Relaxed structures from a DFT study of Mn on Al's site at the intrinsic stacking fault on (111) in AlSb (F-43m)

They can include metastable forms and reference structures, such as a clean host or a free molecule. Learned potentials proposed many of the starting structures, and made any amorphous part.

A guest at one site (Al95MnSb96, charge -1, net moment 5 μB), relaxed in r2SCAN:
192
Lattice="13.1053 -7.5663 0 0 15.1326 0 0 0 28.5665" pbc="T T T"
Sb 10.929 -3.79 2.648
Sb 4.359 -0.003 2.649
Sb 2.177 3.777 2.648
Sb 10.923 3.793 2.648
Sb 8.747 7.564 2.648
Sb 2.182 11.36 2.648
Sb 6.552 -3.783 2.654
Sb 0 0 2.687
Sb 8.737 0 2.657
Sb 6.553 3.784 2.654
Sb 0 7.566 2.654
Sb 4.369 7.567 2.657
Al 8.742 -5.047 3.535
Al 6.544 -1.256 3.537
Al 10.922 -1.27 3.537
Al 4.364 2.52 3.535
Al 8.745 2.528 3.537
Al 2.184 6.296 3.537
Al 6.561 6.31 3.537
Al 0 10.094 3.535
Al 4.361 10.094 3.537
Al 2.164 -1.249 3.56
Al 0 2.499 3.559
Al 10.942 6.318 3.559
Sb 8.739 -5.045 6.217
Sb 2.195 -1.267 6.237
Sb 6.553 -1.262 6.22
Sb 10.922 -1.26 6.219
Sb 0 2.535 6.237
Sb 4.367 2.522 6.218
Sb 8.735 2.523 6.219
Sb 2.183 6.307 6.219
Sb 6.552 6.304 6.22
Sb 10.91 6.299 6.237
Sb 0 10.091 6.217
Sb 4.37 10.089 6.22
Al 10.923 -6.306 7.112
Al 4.374 -2.525 7.122
Al 8.738 -2.523 7.107
Al 2.182 1.26 7.112
Al 6.551 1.261 7.107
Al 10.921 1.263 7.107
Al 4.367 5.044 7.107
Al 8.731 5.042 7.122
Al 0 5.051 7.121
Al 2.184 8.83 7.107
Al 6.554 8.827 7.107
Al 0 12.613 7.112
Sb 10.92 -6.304 9.79
Sb 4.373 -2.524 9.797
Sb 8.737 -2.522 9.786
Sb 2.185 1.262 9.79
Sb 6.552 1.261 9.786
Sb 10.921 1.262 9.786
Sb 4.368 5.045 9.786
Sb 8.732 5.042 9.797
Sb 0 5.05 9.796
Sb 2.184 8.829 9.786
Sb 6.553 8.827 9.786
Sb 0 12.61 9.79
Al 6.557 -3.785 10.69
Al 10.921 -3.782 10.686
Al 0 0.001 10.685
Al 4.369 0.001 10.686
Al 8.737 0.001 10.684
Al 2.184 3.784 10.686
Al 6.548 3.781 10.689
Al 10.921 3.783 10.686
Al 0 7.572 10.689
Al 4.368 7.567 10.684
Al 8.736 7.567 10.686
Al 2.185 11.35 10.686
Sb 6.554 -3.784 13.376
Sb 10.92 -3.783 13.373
Sb 0 0.001 13.372
Sb 4.368 0.001 13.373
Sb 8.736 0 13.372
Sb 2.184 3.784 13.373
Sb 6.55 3.783 13.376
Sb 10.921 3.783 13.373
Sb 0 7.569 13.375
Sb 4.368 7.567 13.372
Sb 8.736 7.567 13.373
Sb 2.183 11.349 13.373
Al 10.921 -6.305 14.275
Al 4.368 -2.522 14.272
Al 8.737 -2.521 14.276
Al 2.183 1.261 14.275
Al 6.552 1.26 14.276
Al 10.919 1.262 14.276
Al -0.001 5.044 14.272
Al 4.367 5.045 14.276
Al 8.736 5.045 14.272
Al 2.185 8.828 14.276
Al 6.552 8.827 14.276
Al -0.001 12.611 14.275
Sb 10.922 -6.305 16.959
Sb 4.366 -2.52 16.955
Sb 8.737 -2.521 16.96
Sb 2.184 1.261 16.959
Sb 6.553 1.261 16.96
Sb 10.921 1.262 16.96
Sb 0 5.042 16.955
Sb 4.368 5.045 16.96
Sb 8.739 5.046 16.955
Sb 2.185 8.828 16.96
Sb 6.552 8.828 16.96
Sb 0 12.612 16.959
Al 6.549 -3.78 17.852
Al 10.922 -3.783 17.857
Al 0 0.001 17.86
Al 4.368 0 17.857
Al 8.737 0.001 17.859
Al 2.184 3.784 17.857
Al 6.556 3.786 17.852
Al 10.921 3.785 17.857
Al 0 7.563 17.852
Al 4.369 7.567 17.859
Al 8.738 7.567 17.857
Al 2.184 11.351 17.857
Sb 6.545 -3.778 20.521
Sb 10.922 -3.785 20.527
Sb 0 0 20.531
Sb 4.366 0.001 20.527
Sb 8.737 0 20.53
Sb 2.183 3.781 20.527
Sb 6.56 3.788 20.521
Sb 10.923 3.786 20.527
Sb 0 7.559 20.521
Sb 4.368 7.567 20.53
Sb 8.74 7.567 20.527
Sb 2.182 11.352 20.527
Al 8.729 -5.039 21.412
Al 2.183 -1.26 21.434
Al 6.55 -1.258 21.424
Al 10.921 -1.264 21.423
Al 0 2.521 21.434
Al 4.377 2.527 21.412
Al 8.74 2.524 21.423
Al 2.185 6.302 21.423
Al 6.556 6.308 21.423
Al 10.922 6.307 21.434
Al 0 10.08 21.412
Al 4.365 10.09 21.424
Sb 8.727 -5.038 24.076
Sb 2.175 -1.256 24.103
Sb 6.547 -1.258 24.095
Sb 10.921 -1.267 24.095
Sb 0 2.512 24.103
Sb 4.378 2.528 24.076
Sb 8.742 2.525 24.095
Sb 2.184 6.3 24.095
Sb 6.558 6.309 24.095
Sb 10.93 6.311 24.103
Sb 0 10.078 24.076
Sb 4.363 10.092 24.095
Al 10.901 -6.293 25.003
Al 4.359 -2.516 24.992
Al 8.731 -2.522 24.985
Al 2.205 1.273 25.003
Al 6.555 1.267 24.985
Al 10.925 1.256 24.985
Al 0 5.034 24.992
Al 4.375 5.044 24.985
Al 8.746 5.05 24.992
Al 2.181 8.823 24.985
Al 6.55 8.834 24.985
Al 0 12.587 25.003
Sb 10.901 -6.293 27.648
Sb 2.205 1.274 27.648
Sb 0 12.587 27.648
Sb 4.355 -2.514 27.665
Sb 8.725 -2.512 27.659
Sb 10.919 1.246 27.659
Sb 6.567 1.268 27.659
Sb 0 5.029 27.664
Sb 4.381 5.054 27.659
Sb 8.751 5.053 27.664
Sb 2.186 8.812 27.659
Sb 6.538 8.834 27.659
Al 6.54 -3.775 28.54
Al 10.9 -3.799 28.529
Mn 0.001 0 28.549
Al 4.366 0.026 28.529
Al 8.737 0 28.544
Al 2.205 3.768 28.529
Al 6.565 3.791 28.54
Al 10.945 3.773 28.529
Al 0 7.552 28.54
Al 4.369 7.567 28.544
Al 8.74 7.593 28.529
Al 2.16 11.339 28.529
